Relaxed structures from a DFT study of SiHCl3 adsorbed on bare Co(0001)

They can include metastable forms and reference structures, such as a clean host or a free molecule. Learned potentials proposed many of the starting structures, and made any amorphous part.

A slab (3 Cl, 64 Co, 1 H and 1 Si atoms, net moment 115.2 μB), relaxed in r2SCAN+rVV10 with the first 32 atoms held:
69
Lattice="9.8533 0 0 -4.9267 8.5332 0 0 0 27" pbc="T T F"
Co 0 1.422 5
Co 2.463 1.422 5
Co 4.927 1.422 5
Co 7.39 1.422 5
Co -1.232 3.555 5
Co 1.232 3.555 5
Co 3.695 3.555 5
Co 6.158 3.555 5
Co -2.463 5.689 5
Co 0 5.689 5
Co 2.463 5.689 5
Co 4.927 5.689 5
Co -3.695 7.822 5
Co -1.232 7.822 5
Co 1.232 7.822 5
Co 3.695 7.822 5
Co 1.232 0.711 7.001
Co 3.695 0.711 7.001
Co 6.158 0.711 7.001
Co 8.622 0.711 7.001
Co 0 2.844 7.001
Co 2.463 2.844 7.001
Co 4.927 2.844 7.001
Co 7.39 2.844 7.001
Co -1.232 4.978 7.001
Co 1.232 4.978 7.001
Co 3.695 4.978 7.001
Co 6.158 4.978 7.001
Co -2.463 7.111 7.001
Co 0 7.111 7.001
Co 2.463 7.111 7.001
Co 4.927 7.111 7.001
Co 7.352 1.452 9.039
Co 6.121 3.578 9.046
Co -0.029 5.705 9.044
Co 3.651 7.848 9.046
Co 2.428 1.448 9.119
Co 4.884 1.444 9.052
Co -0.029 1.451 9.058
Co -1.264 3.583 9.057
Co 1.214 3.575 9.1
Co 3.64 3.572 9.098
Co -2.498 5.717 9.051
Co 2.432 5.702 9.082
Co 4.883 5.704 9.061
Co 1.195 7.842 9.056
Co -3.732 7.855 9.054
Co -1.264 7.854 9.062
Co 1.164 0.711 11.041
Co 3.716 0.707 11.034
Co 6.138 0.729 10.955
Co 8.588 0.736 10.961
Co -0.047 2.864 10.987
Co 4.928 2.857 10.963
Co 7.371 2.861 10.966
Co -1.269 4.998 10.996
Co 3.701 5.011 11.047
Co 6.145 4.992 10.959
Co -2.503 7.118 10.959
Co -0.032 7.141 10.989
Co 4.893 7.135 10.951
Co 2.435 7.151 10.987
Co 1.176 5.035 11.076
Co 2.438 2.896 11.184
H 0.005 5.706 12.03
Cl 2.468 1.195 12.888
Si 2.174 4.41 12.905
Cl 3.931 5.258 13.748
Cl 1.106 3.96 14.602

A slab (3 Cl, 64 Co, 1 H and 1 Si atoms, net moment 115.4 μB), relaxed in r2SCAN+rVV10 with the first 32 atoms held:
69
Lattice="9.8533 0 0 -4.9267 8.5332 0 0 0 27" pbc="T T F"
Co 0 1.422 5
Co 2.463 1.422 5
Co 4.927 1.422 5
Co 7.39 1.422 5
Co -1.232 3.555 5
Co 1.232 3.555 5
Co 3.695 3.555 5
Co 6.158 3.555 5
Co -2.463 5.689 5
Co 0 5.689 5
Co 2.463 5.689 5
Co 4.927 5.689 5
Co -3.695 7.822 5
Co -1.232 7.822 5
Co 1.232 7.822 5
Co 3.695 7.822 5
Co 1.232 0.711 7.001
Co 3.695 0.711 7.001
Co 6.158 0.711 7.001
Co 8.622 0.711 7.001
Co 0 2.844 7.001
Co 2.463 2.844 7.001
Co 4.927 2.844 7.001
Co 7.39 2.844 7.001
Co -1.232 4.978 7.001
Co 1.232 4.978 7.001
Co 3.695 4.978 7.001
Co 6.158 4.978 7.001
Co -2.463 7.111 7.001
Co 0 7.111 7.001
Co 2.463 7.111 7.001
Co 4.927 7.111 7.001
Co -0.041 1.446 9.088
Co 2.418 1.444 9.066
Co 4.885 1.447 9.056
Co 7.352 1.443 9.065
Co -1.269 3.577 9.065
Co 1.187 3.577 9.065
Co 3.654 3.579 9.058
Co 6.117 3.579 9.059
Co -2.506 5.712 9.056
Co -0.041 5.714 9.057
Co 2.423 5.712 9.056
Co 4.885 5.712 9.059
Co -1.272 7.845 9.058
Co 1.189 7.845 9.057
Co 3.654 7.85 9.065
Co -3.737 7.85 9.066
Co 1.208 0.725 11.016
Co 3.669 0.73 10.979
Co 6.116 0.73 10.979
Co 8.575 0.724 11.013
Co -0.035 2.877 11.015
Co 2.438 2.87 10.979
Co 4.892 2.865 10.988
Co 7.346 2.869 10.979
Co -1.27 5.005 10.979
Co 1.201 5.005 10.979
Co 3.661 4.997 10.989
Co 6.123 4.997 10.988
Co -2.494 7.124 10.979
Co -0.034 7.131 10.988
Co 2.424 7.123 10.979
Co 4.891 7.12 10.979
Cl 1.619 0.484 14.112
Cl 8.151 0.481 14.129
Cl -0.044 3.358 14.121
Si -0.04 1.441 14.798
H -0.032 1.44 16.265

A slab (3 Cl, 64 Co, 1 H and 1 Si atoms, net moment 115.2 μB), relaxed in r2SCAN+rVV10 with the first 32 atoms held:
69
Lattice="9.8533 0 0 -4.9267 8.5332 0 0 0 27" pbc="T T F"
Co 0 1.422 5
Co 2.463 1.422 5
Co 4.927 1.422 5
Co 7.39 1.422 5
Co -1.232 3.555 5
Co 1.232 3.555 5
Co 3.695 3.555 5
Co 6.158 3.555 5
Co -2.463 5.689 5
Co 0 5.689 5
Co 2.463 5.689 5
Co 4.927 5.689 5
Co -3.695 7.822 5
Co -1.232 7.822 5
Co 1.232 7.822 5
Co 3.695 7.822 5
Co 1.232 0.711 7.001
Co 3.695 0.711 7.001
Co 6.158 0.711 7.001
Co 8.622 0.711 7.001
Co 0 2.844 7.001
Co 2.463 2.844 7.001
Co 4.927 2.844 7.001
Co 7.39 2.844 7.001
Co -1.232 4.978 7.001
Co 1.232 4.978 7.001
Co 3.695 4.978 7.001
Co 6.158 4.978 7.001
Co -2.463 7.111 7.001
Co 0 7.111 7.001
Co 2.463 7.111 7.001
Co 4.927 7.111 7.001
Co 7.36 1.441 9.044
Co -2.501 5.711 9.046
Co -0.046 5.707 9.039
Co 2.418 5.715 9.046
Co -0.027 1.429 9.1
Co 2.423 1.441 9.119
Co 4.882 1.435 9.062
Co -1.272 3.571 9.057
Co 1.192 3.567 9.058
Co 3.648 3.572 9.054
Co 6.116 3.573 9.051
Co 4.891 5.72 9.061
Co -1.273 7.849 9.052
Co 1.196 7.845 9.056
Co 3.667 7.844 9.081
Co -3.737 7.863 9.098
Co 3.708 0.697 11.034
Co 6.116 0.725 10.989
Co -0.041 2.877 10.987
Co 2.429 2.904 11.041
Co 4.9 2.877 10.959
Co 7.353 2.869 10.996
Co -1.256 4.988 10.965
Co 1.192 4.997 10.961
Co 3.657 4.997 10.952
Co 6.138 4.984 10.959
Co -2.474 7.106 10.964
Co -0.026 7.121 10.955
Co 2.414 7.117 10.987
Co 4.899 7.091 11.047
Co 8.543 0.732 11.075
Co 1.173 0.709 11.183
H 7.377 1.411 12.029
Si 9.581 0.181 12.905
Cl 2.66 1.532 12.888
Cl 4.796 6.773 13.755
Cl -0.416 1.339 14.597

A slab (3 Cl, 64 Co, 1 H and 1 Si atoms, net moment 115.3 μB), relaxed in r2SCAN+rVV10 with the first 32 atoms held:
69
Lattice="9.8533 0 0 -4.9267 8.5332 0 0 0 27" pbc="T T F"
Co 0 1.422 5
Co 2.463 1.422 5
Co 4.927 1.422 5
Co 7.39 1.422 5
Co -1.232 3.555 5
Co 1.232 3.555 5
Co 3.695 3.555 5
Co 6.158 3.555 5
Co -2.463 5.689 5
Co 0 5.689 5
Co 2.463 5.689 5
Co 4.927 5.689 5
Co -3.695 7.822 5
Co -1.232 7.822 5
Co 1.232 7.822 5
Co 3.695 7.822 5
Co 1.232 0.711 7.001
Co 3.695 0.711 7.001
Co 6.158 0.711 7.001
Co 8.622 0.711 7.001
Co 0 2.844 7.001
Co 2.463 2.844 7.001
Co 4.927 2.844 7.001
Co 7.39 2.844 7.001
Co -1.232 4.978 7.001
Co 1.232 4.978 7.001
Co 3.695 4.978 7.001
Co 6.158 4.978 7.001
Co -2.463 7.111 7.001
Co 0 7.111 7.001
Co 2.463 7.111 7.001
Co 4.927 7.111 7.001
Co -1.27 3.578 9.046
Co 1.193 3.573 9.049
Co -0.047 5.709 9.039
Co 4.89 5.717 9.049
Co 1.19 7.837 9.047
Co -0.024 1.429 9.096
Co 2.421 1.441 9.119
Co 4.878 1.439 9.055
Co 7.362 1.441 9.059
Co 3.645 3.576 9.06
Co 6.113 3.576 9.05
Co -2.51 5.712 9.059
Co 2.425 5.713 9.055
Co -1.282 7.849 9.06
Co 3.66 7.849 9.082
Co -3.741 7.857 9.102
Co 6.122 0.725 10.95
Co 3.697 0.709 11.042
Co 8.557 0.752 11.041
Co -0.044 2.89 10.963
Co 2.423 2.92 11.03
Co 4.909 2.862 10.959
Co 7.353 2.88 10.958
Co -1.266 5.006 10.965
Co 1.196 5.005 10.954
Co 3.653 4.991 10.992
Co 6.13 4.99 10.999
Co -2.486 7.113 10.987
Co -0.036 7.123 10.963
Co 2.409 7.121 10.987
Co 4.872 7.089 11.08
Co 1.169 0.714 11.185
H 4.889 5.718 12.029
Cl 2.625 1.599 12.884
Si 4.887 8.288 12.905
Cl 8.201 0.845 13.755
Cl -4.04 7.581 14.597

A slab (3 Cl, 64 Co, 1 H and 1 Si atoms, net moment 115.2 μB), relaxed in r2SCAN+rVV10 with the first 32 atoms held:
69
Lattice="9.8533 0 0 -4.9267 8.5332 0 0 0 27" pbc="T T F"
Co 0 1.422 5
Co 2.463 1.422 5
Co 4.927 1.422 5
Co 7.39 1.422 5
Co -1.232 3.555 5
Co 1.232 3.555 5
Co 3.695 3.555 5
Co 6.158 3.555 5
Co -2.463 5.689 5
Co 0 5.689 5
Co 2.463 5.689 5
Co 4.927 5.689 5
Co -3.695 7.822 5
Co -1.232 7.822 5
Co 1.232 7.822 5
Co 3.695 7.822 5
Co 1.232 0.711 7.001
Co 3.695 0.711 7.001
Co 6.158 0.711 7.001
Co 8.622 0.711 7.001
Co 0 2.844 7.001
Co 2.463 2.844 7.001
Co 4.927 2.844 7.001
Co 7.39 2.844 7.001
Co -1.232 4.978 7.001
Co 1.232 4.978 7.001
Co 3.695 4.978 7.001
Co 6.158 4.978 7.001
Co -2.463 7.111 7.001
Co 0 7.111 7.001
Co 2.463 7.111 7.001
Co 4.927 7.111 7.001
Co -0.03 1.438 9.044
Co 3.651 3.581 9.046
Co 2.425 5.719 9.039
Co 1.194 7.844 9.046
Co 2.431 1.435 9.082
Co 4.882 1.437 9.061
Co 7.354 1.45 9.051
Co -1.265 3.587 9.062
Co 1.194 3.575 9.056
Co 6.12 3.588 9.054
Co -2.5 5.714 9.119
Co -0.044 5.711 9.052
Co 4.897 5.717 9.058
Co -3.713 7.841 9.1
Co -1.288 7.838 9.098
Co 3.662 7.849 9.057
Co 3.699 0.744 11.047
Co 6.143 0.725 10.959
Co 8.583 0.731 10.996
Co -0.033 2.873 10.99
Co 2.434 2.884 10.987
Co 4.891 2.868 10.951
Co 7.348 2.851 10.959
Co -1.213 4.972 11.034
Co 1.21 4.995 10.955
Co 3.659 5.002 10.961
Co 6.089 4.977 11.041
Co -0.001 7.122 10.964
Co 2.443 7.127 10.966
Co 4.879 7.13 10.987
Co 1.175 0.768 11.075
Co -2.491 7.161 11.185
H 0.005 1.438 12.03
Si 2.174 0.143 12.904
Cl -2.46 5.459 12.887
Cl 3.929 0.988 13.752
Cl -3.825 8.221 14.597

A slab (3 Cl, 64 Co, 1 H and 1 Si atoms, net moment 115.4 μB), relaxed in r2SCAN+rVV10 with the first 32 atoms held:
69
Lattice="9.8533 0 0 -4.9267 8.5332 0 0 0 27" pbc="T T F"
Co 0 1.422 5
Co 2.463 1.422 5
Co 4.927 1.422 5
Co 7.39 1.422 5
Co -1.232 3.555 5
Co 1.232 3.555 5
Co 3.695 3.555 5
Co 6.158 3.555 5
Co -2.463 5.689 5
Co 0 5.689 5
Co 2.463 5.689 5
Co 4.927 5.689 5
Co -3.695 7.822 5
Co -1.232 7.822 5
Co 1.232 7.822 5
Co 3.695 7.822 5
Co 1.232 0.711 7.001
Co 3.695 0.711 7.001
Co 6.158 0.711 7.001
Co 8.622 0.711 7.001
Co 0 2.844 7.001
Co 2.463 2.844 7.001
Co 4.927 2.844 7.001
Co 7.39 2.844 7.001
Co -1.232 4.978 7.001
Co 1.232 4.978 7.001
Co 3.695 4.978 7.001
Co 6.158 4.978 7.001
Co -2.463 7.111 7.001
Co 0 7.111 7.001
Co 2.463 7.111 7.001
Co 4.927 7.111 7.001
Co -0.041 1.446 9.062
Co 2.421 1.446 9.057
Co 4.886 1.45 9.064
Co 7.35 1.446 9.058
Co -1.272 3.578 9.058
Co 1.19 3.578 9.058
Co 3.657 3.581 9.075
Co 6.114 3.581 9.075
Co -2.507 5.711 9.064
Co -0.04 5.713 9.058
Co 2.426 5.71 9.064
Co 4.886 5.709 9.075
Co -3.736 7.847 9.057
Co -1.272 7.846 9.058
Co 1.191 7.845 9.058
Co 3.655 7.847 9.058
Co 1.197 0.731 10.987
Co 3.658 0.725 10.981
Co 6.127 0.725 10.981
Co 8.588 0.731 10.987
Co -0.034 2.863 10.987
Co 2.421 2.859 10.982
Co 4.892 2.853 11.01
Co 7.364 2.859 10.982
Co -1.259 4.998 10.98
Co 1.191 4.998 10.98
Co 3.652 5.003 11.011
Co 6.134 5.003 11.01
Co -2.493 7.137 10.981
Co -0.034 7.131 10.99
Co 2.426 7.136 10.98
Co 4.893 7.141 10.982
Cl 4.907 2.371 14.176
Cl 3.243 5.246 14.169
Cl 6.565 5.25 14.176
Si 4.904 4.29 14.849
H 4.901 4.292 16.315

A slab (3 Cl, 64 Co, 1 H and 1 Si atoms, net moment 103.8 μB), relaxed in rev-vdW-DF2 with the first 32 atoms held:
69
Lattice="9.8918 0 0 -4.9459 8.5665 0 0 0 27.1053" pbc="T T F"
Co 0 1.428 5.019
Co 2.473 1.428 5.019
Co 4.946 1.428 5.019
Co 7.419 1.428 5.019
Co -1.237 3.569 5.019
Co 1.237 3.569 5.019
Co 3.709 3.569 5.019
Co 6.182 3.569 5.019
Co -2.473 5.711 5.019
Co 0 5.711 5.019
Co 2.473 5.711 5.019
Co 4.946 5.711 5.019
Co -3.709 7.853 5.019
Co -1.237 7.853 5.019
Co 1.237 7.853 5.019
Co 3.709 7.853 5.019
Co 1.237 0.714 7.028
Co 3.709 0.714 7.028
Co 6.182 0.714 7.028
Co 8.656 0.714 7.028
Co 0 2.855 7.028
Co 2.473 2.855 7.028
Co 4.946 2.855 7.028
Co 7.419 2.855 7.028
Co -1.237 4.997 7.028
Co 1.237 4.997 7.028
Co 3.709 4.997 7.028
Co 6.182 4.997 7.028
Co -2.473 7.139 7.028
Co 0 7.139 7.028
Co 2.473 7.139 7.028
Co 4.946 7.139 7.028
Co 0.01 1.422 9.069
Co 2.483 1.422 9.067
Co 4.956 1.424 9.07
Co 7.429 1.422 9.067
Co -1.226 3.563 9.067
Co 1.247 3.563 9.068
Co 3.722 3.564 9.076
Co 6.191 3.565 9.076
Co -2.464 5.704 9.069
Co 0.011 5.706 9.069
Co 2.484 5.705 9.07
Co 4.956 5.703 9.075
Co -3.699 7.847 9.067
Co -1.225 7.847 9.068
Co 1.246 7.846 9.069
Co 3.72 7.847 9.067
Co 1.243 0.71 11.014
Co 3.714 0.706 11.009
Co 6.192 0.706 11.01
Co 8.663 0.711 11.015
Co 2.474 2.849 11.01
Co 4.952 2.846 11.026
Co 7.432 2.848 11.009
Co 0.007 2.851 11.015
Co -1.225 4.993 11.009
Co 1.239 4.993 11.01
Co 3.711 4.997 11.022
Co 6.195 4.997 11.025
Co -2.463 7.139 11.009
Co 0.007 7.135 11.016
Co 2.478 7.139 11.01
Co 4.953 7.142 11.009
Cl 4.929 2.407 14.302
Cl 3.262 5.303 14.332
Cl 6.606 5.299 14.296
Si 4.939 4.334 14.993
H 4.956 4.327 16.468

A slab (3 Cl, 64 Co, 1 H and 1 Si atoms, net moment 105.9 μB), relaxed in vdW-DF2 with the first 32 atoms held:
69
Lattice="10.2031 0 0 -5.1016 8.8362 0 0 0 27.9585" pbc="T T F"
Co 0 1.472 5.178
Co 2.55 1.472 5.178
Co 5.102 1.472 5.178
Co 7.652 1.472 5.178
Co -1.276 3.681 5.178
Co 1.276 3.681 5.178
Co 3.826 3.681 5.178
Co 6.377 3.681 5.178
Co -2.55 5.891 5.178
Co 0 5.891 5.178
Co 2.55 5.891 5.178
Co 5.102 5.891 5.178
Co -3.826 8.1 5.178
Co -1.276 8.1 5.178
Co 1.276 8.1 5.178
Co 3.826 8.1 5.178
Co 1.276 0.736 7.249
Co 3.826 0.736 7.249
Co 6.377 0.736 7.249
Co 8.928 0.736 7.249
Co 0 2.945 7.249
Co 2.55 2.945 7.249
Co 5.102 2.945 7.249
Co 7.652 2.945 7.249
Co -1.276 5.155 7.249
Co 1.276 5.155 7.249
Co 3.826 5.155 7.249
Co 6.377 5.155 7.249
Co -2.55 7.363 7.249
Co 0 7.363 7.249
Co 2.55 7.363 7.249
Co 5.102 7.363 7.249
Co 0.013 1.465 9.36
Co 2.564 1.464 9.358
Co 5.115 1.465 9.358
Co 7.666 1.464 9.358
Co -1.262 3.673 9.358
Co 1.288 3.674 9.358
Co 3.84 3.674 9.36
Co 6.39 3.674 9.361
Co -2.538 5.883 9.359
Co 0.013 5.883 9.36
Co 2.564 5.883 9.359
Co 5.115 5.882 9.361
Co -3.813 8.092 9.358
Co -1.262 8.091 9.359
Co 1.288 8.091 9.36
Co 3.839 8.092 9.359
Co 1.285 0.73 11.362
Co 3.835 0.727 11.358
Co 6.388 0.727 11.358
Co 8.938 0.73 11.362
Co 0.01 2.939 11.362
Co 2.558 2.937 11.357
Co 5.112 2.935 11.36
Co 7.666 2.937 11.357
Co -1.263 5.148 11.359
Co 1.283 5.148 11.359
Co 3.833 5.15 11.362
Co 6.39 5.15 11.362
Co -2.539 7.359 11.359
Co 0.01 7.357 11.363
Co 2.56 7.359 11.359
Co 5.112 7.361 11.358
Cl 5.098 2.403 15.015
Cl 3.379 5.311 15.025
Cl 6.756 5.346 15.019
Si 5.079 4.351 15.705
H 5.082 4.348 17.169

The free adsorbate (3 Cl, 1 H and 1 Si atoms), relaxed in rev-vdW-DF2:
5
pbc="F F F"
Si 0.11 0.022 -0.024
H 1.526 0.304 -0.327
Cl -0.833 -0.636 -1.713
Cl -0.798 1.727 0.641
Cl -0.005 -1.417 1.423

The free adsorbate (3 Cl, 1 H and 1 Si atoms), relaxed in vdW-DF2:
5
pbc="F F F"
Si 0.113 0.022 -0.024
H 1.516 0.302 -0.325
Cl -0.834 -0.641 -1.733
Cl -0.799 1.748 0.645
Cl 0.003 -1.432 1.437

A slab (3 Cl, 64 Co, 1 H and 1 Si atoms, net moment 103.3 μB), relaxed in rev-vdW-DF2 with the first 32 atoms held:
69
Lattice="9.8918 0 0 -4.9459 8.5665 0 0 0 27.1053" pbc="T T F"
Co 0 1.428 5.019
Co 2.473 1.428 5.019
Co 4.946 1.428 5.019
Co 7.419 1.428 5.019
Co -1.237 3.569 5.019
Co 1.237 3.569 5.019
Co 3.709 3.569 5.019
Co 6.182 3.569 5.019
Co -2.473 5.711 5.019
Co 0 5.711 5.019
Co 2.473 5.711 5.019
Co 4.946 5.711 5.019
Co -3.709 7.853 5.019
Co -1.237 7.853 5.019
Co 1.237 7.853 5.019
Co 3.709 7.853 5.019
Co 1.237 0.714 7.028
Co 3.709 0.714 7.028
Co 6.182 0.714 7.028
Co 8.656 0.714 7.028
Co 0 2.855 7.028
Co 2.473 2.855 7.028
Co 4.946 2.855 7.028
Co 7.419 2.855 7.028
Co -1.237 4.997 7.028
Co 1.237 4.997 7.028
Co 3.709 4.997 7.028
Co 6.182 4.997 7.028
Co -2.473 7.139 7.028
Co 0 7.139 7.028
Co 2.473 7.139 7.028
Co 4.946 7.139 7.028
Co 7.416 1.426 9.038
Co 0.015 1.433 9.088
Co 2.471 1.427 9.076
Co 4.945 1.425 9.067
Co -1.225 3.561 9.076
Co 1.241 3.567 9.096
Co 3.708 3.561 9.066
Co 6.187 3.568 9.061
Co -2.464 5.712 9.064
Co 0.008 5.707 9.062
Co 2.469 5.709 9.061
Co 4.952 5.713 9.061
Co 3.727 7.848 9.06
Co -3.717 7.853 9.086
Co -1.236 7.851 9.062
Co 1.242 7.853 9.059
Co 3.727 0.714 11.023
Co 6.181 0.715 11.001
Co 8.611 0.733 10.993
Co 4.958 2.846 10.998
Co 7.422 2.846 11.002
Co -1.249 5.002 10.994
Co 3.728 4.988 10.972
Co 6.202 4.978 10.992
Co 1.235 5.052 11.036
Co -2.44 7.127 11.016
Co 0.009 7.144 10.991
Co 4.935 7.09 11.05
Co 2.465 7.158 10.99
Co 1.25 0.681 11.112
Co -0.009 2.846 11.098
Co 2.506 2.841 11.06
H 2.473 0.041 12.045
Si -0.17 0.388 12.848
Cl 1.357 3.739 12.874
Cl 4.834 6.864 13.536
Cl -0.271 1.32 14.693

A slab (3 Cl, 64 Co, 1 H and 1 Si atoms, net moment 105.4 μB), relaxed in vdW-DF2 with the first 32 atoms held:
69
Lattice="10.2031 0 0 -5.1016 8.8362 0 0 0 27.9585" pbc="T T F"
Co 0 1.472 5.178
Co 2.55 1.472 5.178
Co 5.102 1.472 5.178
Co 7.652 1.472 5.178
Co -1.276 3.681 5.178
Co 1.276 3.681 5.178
Co 3.826 3.681 5.178
Co 6.377 3.681 5.178
Co -2.55 5.891 5.178
Co 0 5.891 5.178
Co 2.55 5.891 5.178
Co 5.102 5.891 5.178
Co -3.826 8.1 5.178
Co -1.276 8.1 5.178
Co 1.276 8.1 5.178
Co 3.826 8.1 5.178
Co 1.276 0.736 7.249
Co 3.826 0.736 7.249
Co 6.377 0.736 7.249
Co 8.928 0.736 7.249
Co 0 2.945 7.249
Co 2.55 2.945 7.249
Co 5.102 2.945 7.249
Co 7.652 2.945 7.249
Co -1.276 5.155 7.249
Co 1.276 5.155 7.249
Co 3.826 5.155 7.249
Co 6.377 5.155 7.249
Co -2.55 7.363 7.249
Co 0 7.363 7.249
Co 2.55 7.363 7.249
Co 5.102 7.363 7.249
Co 7.657 1.464 9.336
Co 6.383 3.675 9.344
Co -2.541 5.891 9.348
Co 2.547 5.884 9.346
Co 5.111 5.889 9.343
Co -1.274 8.096 9.347
Co 1.281 8.099 9.342
Co 3.845 8.101 9.346
Co 0.019 1.472 9.396
Co 2.542 1.47 9.382
Co 5.102 1.465 9.356
Co -1.261 3.67 9.36
Co 1.286 3.68 9.39
Co 3.824 3.665 9.354
Co 0.012 5.882 9.351
Co -3.828 8.107 9.38
Co 6.377 0.735 11.345
Co 5.12 2.929 11.34
Co 7.656 2.933 11.343
Co 3.856 5.142 11.304
Co 6.399 5.129 11.33
Co -1.295 5.162 11.331
Co 0.014 7.368 11.329
Co 2.543 7.382 11.32
Co 3.841 0.736 11.375
Co 8.894 0.745 11.383
Co -0.019 2.941 11.419
Co 2.599 2.925 11.418
Co 1.276 5.229 11.394
Co -2.514 7.345 11.361
Co 5.089 7.305 11.367
Co 1.267 0.686 11.524
H 2.575 0.011 12.377
Si -0.205 0.392 13.316
Cl 1.463 3.902 13.326
Cl 4.974 7.21 14.161
Cl -0.405 1.511 15.084
